Relaxed point defects in SiPrLiO4 (I-4)

Each is one defect in a periodic cell, named by the atoms that it adds and removes. Nearby atoms may have rearranged, and its site needn't be the most stable one. Unless it was free, the lattice is the bulk crystal's, which may come from another functional.

One interstitial H atom (HLi3O12Pr3Si3, net moment 1 μB), relaxed in r2SCAN with the lattice free:
22
Lattice="-5.143 -0.0036 0.0003 5.1388 -5.2109 -0.0013 12.8463 -13.0296 9.5358" pbc="T T T"
Si 0.015 -5.145 0.038
Pr -2.554 -2.54 0.019
O 4.3 -6.155 0.991
O 0.874 -4.134 0.993
Li 0.017 -2.539 1.59
O 6.696 -6.902 2.246
O -1.522 -3.386 2.247
Si 2.585 -7.752 3.191
Pr 0.015 -5.146 3.188
O 6.885 -8.788 4.134
O 3.427 -6.712 4.134
Li 7.726 -10.355 4.781
O 6.187 -11.211 5.428
O 9.264 -9.5 5.428
Pr 7.723 -12.963 6.357
Si 5.154 -10.358 6.365
O 11.137 -14.527 7.299
O 9.452 -11.396 7.299
Li 10.295 -12.962 7.943
O 8.772 -13.771 8.613
O 11.817 -12.152 8.614
H 12.866 -15.569 8.87
